Relaxed point defects in AlGeO3 (P-31m)

Each is one defect in a periodic cell, named by the atoms that it adds and removes. Nearby atoms may have rearranged, and its site needn't be the most stable one. Unless it was free, the lattice is the bulk crystal's, which may come from another functional.

O in place of one Al atom (Al15Ge16O49, charge +2, atomic moments summing to 0.9 μB), loosely relaxed in r2SCAN:
80
Lattice="-4.8216 -8.3512 0 -9.6431 0 0 0 0 -11.5692" pbc="T T T"
Al -12.14 -6.909 -11.567
Al -9.668 -5.586 -11.55
Al -9.659 -2.782 -11.564
Al -2.41 -1.401 -11.565
Al -7.257 -7.023 -11.401
O -5.662 -4.19 -10.68
O -3.277 -2.785 -10.618
O -12.832 -8.35 -10.542
O -10.5 -6.932 -10.543
O -8.111 -5.644 -10.481
O -10.361 -4.167 -10.523
O -8.079 -2.724 -10.541
O -10.495 -1.492 -10.502
O -5.673 -1.505 -10.55
O -3.201 -0.067 -10.493
O -12.85 -5.647 -10.435
O -5.812 -6.986 -10.235
Ge -12.046 -4.18 -9.902
Ge -9.651 -0.054 -9.853
Ge -4.887 -0.036 -9.859
Ge -7.387 -4.177 -9.812
Ge -12.048 -4.181 -7.474
Ge -4.819 -0.014 -7.471
Ge -7.196 -4.183 -7.425
Ge -9.628 -0.016 -7.433
O -13.615 -6.918 -6.823
O -8.79 -6.917 -6.841
O -11.208 -5.63 -6.845
O -6.376 -5.64 -6.823
O -8.881 -4.187 -6.839
O -4.074 -4.184 -6.832
O -11.201 -2.736 -6.835
O -6.373 -2.73 -6.817
O -8.784 -1.463 -6.819
O -3.973 -1.457 -6.824
O -6.487 -0.013 -6.812
O -1.659 -0.014 -6.824
Al -12.033 -6.971 -5.786
Al -7.227 -6.978 -5.791
Al -9.631 -5.588 -5.812
Al -4.803 -5.578 -5.785
Al -9.627 -2.802 -5.796
Al -4.798 -2.782 -5.779
Al -7.204 -1.392 -5.768
Al -2.408 -1.401 -5.787
O -10.465 -6.904 -4.762
O -5.645 -6.917 -4.753
O -12.872 -5.633 -4.763
O -8.058 -5.643 -4.75
O -10.355 -4.191 -4.773
O -3.225 -2.743 -4.759
O -10.465 -1.463 -4.76
O -5.537 -4.188 -4.742
O -8.055 -2.735 -4.749
O -5.638 -1.457 -4.729
O -7.969 -0.01 -4.739
O -3.135 -0.009 -4.746
Ge -7.216 -4.195 -4.161
Ge -9.631 -8.346 -4.104
Ge -12.023 -4.189 -4.134
Ge -9.641 -0.013 -4.1
Ge -7.327 -4.023 -1.772
Ge -9.639 -8.28 -1.693
Ge -11.981 -4.157 -1.749
Ge -9.635 -0.008 -1.671
O -4.098 -3.971 -1.351
O -13.574 -6.932 -1.156
O -11.197 -2.702 -1.059
O -6.407 -2.681 -1.081
O -3.964 -1.386 -1.063
O -11.301 -8.322 -1.017
O -8.755 -6.871 -1.004
O -11.237 -5.597 -1.014
O -8.92 -4.176 -1.028
O -8.809 -1.473 -1.035
O -6.455 -8.302 -0.942
O -6.445 -5.518 -0.905
O -5.352 -5.231 -0.071
Al -4.795 -2.727 -0.128
Al -7.237 -1.366 -0.007
